Relaxed structures from a DFT study of H on N's site in ZrN (Fm-3m)

They can include metastable forms and reference structures, such as a clean host or a free molecule. Learned potentials proposed many of the starting structures, and made any amorphous part.

A periodic cell (HN63Zr64), relaxed in PBEsol:
128
Lattice="0 9.1045 9.1045 9.1045 0 9.1045 9.1045 9.1045 0" pbc="T T T"
Zr 0.027 0.027 0.026
Zr 4.524 4.524 0.026
H 2.276 2.275 2.274
N 4.555 4.554 2.275
Zr 6.823 4.572 2.275
Zr 4.572 6.822 2.274
N 6.828 6.828 2.275
Zr 9.083 6.833 2.274
Zr 6.834 9.083 2.275
N 9.101 9.101 2.275
Zr 4.524 0.027 4.524
Zr 0.027 4.524 4.524
Zr 4.524 4.524 4.524
Zr 9.131 9.131 4.524
N 4.554 2.275 4.553
Zr 6.822 2.275 4.572
N 2.276 4.554 4.553
N 6.826 4.551 4.551
Zr 2.277 6.821 4.572
N 4.552 6.826 4.551
Zr 6.827 6.827 4.575
N 9.104 6.829 4.551
Zr 11.381 6.833 4.572
N 6.83 9.103 4.551
N 11.38 9.101 4.553
Zr 6.834 11.38 4.572
N 9.102 11.38 4.553
Zr 11.381 11.379 4.632
Zr 4.572 2.275 6.822
N 6.828 2.275 6.827
Zr 9.083 2.275 6.833
Zr 2.275 4.572 6.821
N 4.552 4.552 6.826
Zr 6.829 4.575 6.826
N 9.104 4.552 6.829
Zr 11.38 4.572 6.832
N 2.276 6.827 6.827
Zr 4.575 6.827 6.828
N 6.828 6.827 6.827
Zr 9.08 6.827 6.827
N 11.38 6.828 6.827
Zr 2.275 9.083 6.832
N 4.552 9.103 6.829
Zr 6.829 9.08 6.826
N 9.104 9.103 6.825
Zr 11.38 9.083 6.821
N 13.657 9.103 6.825
Zr 4.572 11.38 6.833
N 6.828 11.38 6.827
Zr 9.084 11.38 6.821
N 11.38 11.38 6.843
N 9.104 13.656 6.825
Zr 6.833 2.275 9.083
N 9.102 2.275 9.101
Zr 9.131 4.524 9.13
N 6.83 4.551 9.103
N 11.38 4.554 9.101
Zr 2.277 6.833 9.083
N 4.552 6.829 9.103
Zr 6.827 6.827 9.08
N 9.104 6.826 9.103
Zr 11.381 6.822 9.083
N 13.657 6.826 9.103
N 2.276 9.101 9.101
Zr 4.524 9.131 9.13
N 6.826 9.103 9.103
Zr 9.124 9.124 9.123
N 11.38 9.103 9.103
Zr 13.636 9.124 9.123
N 15.934 9.103 9.103
N 4.554 11.38 9.101
Zr 6.822 11.38 9.082
N 9.104 11.38 9.103
Zr 11.381 11.38 9.084
N 13.657 11.38 9.103
Zr 9.124 13.635 9.123
Zr 13.636 13.636 9.123
N 6.826 13.656 9.103
N 11.38 13.656 9.103
N 9.104 15.933 9.103
Zr 6.834 4.572 11.38
N 9.101 4.554 11.379
Zr 11.38 4.632 11.38
Zr 4.572 6.833 11.378
N 6.828 6.828 11.379
Zr 9.083 6.822 11.379
N 11.38 6.843 11.38
N 4.555 9.101 11.379
Zr 6.823 9.083 11.38
N 9.104 9.103 11.38
Zr 11.38 9.085 11.38
N 13.657 9.103 11.38
Zr 4.633 11.38 11.379
N 6.843 11.38 11.379
Zr 9.085 11.379 11.379
N 11.38 11.38 11.379
Zr 13.675 11.379 11.379
N 15.917 11.38 11.379
Zr 18.128 11.38 11.379
N 9.104 13.656 11.379
Zr 11.38 13.674 11.38
N 13.657 13.656 11.38
N 11.38 15.916 11.38
Zr 11.38 18.127 11.379
Zr 9.124 9.124 13.636
Zr 13.636 9.124 13.636
Zr 9.124 13.635 13.636
Zr 13.636 13.635 13.636
N 9.104 6.826 13.656
N 6.826 9.103 13.656
N 11.38 9.103 13.655
N 9.104 11.38 13.655
Zr 11.381 11.38 13.675
N 13.657 11.38 13.655
N 11.38 13.656 13.655
N 15.934 13.656 13.656
N 13.657 15.934 13.656
Zr 15.932 15.932 13.679
N 9.104 9.103 15.934
N 11.38 11.38 15.916
N 13.657 13.656 15.934
Zr 15.933 13.68 15.931
Zr 13.68 15.932 15.932
N 15.932 15.932 15.932
Zr 18.185 15.932 15.932
Zr 15.933 18.184 15.931
Zr 11.381 11.38 18.127
Zr 15.932 15.932 18.184
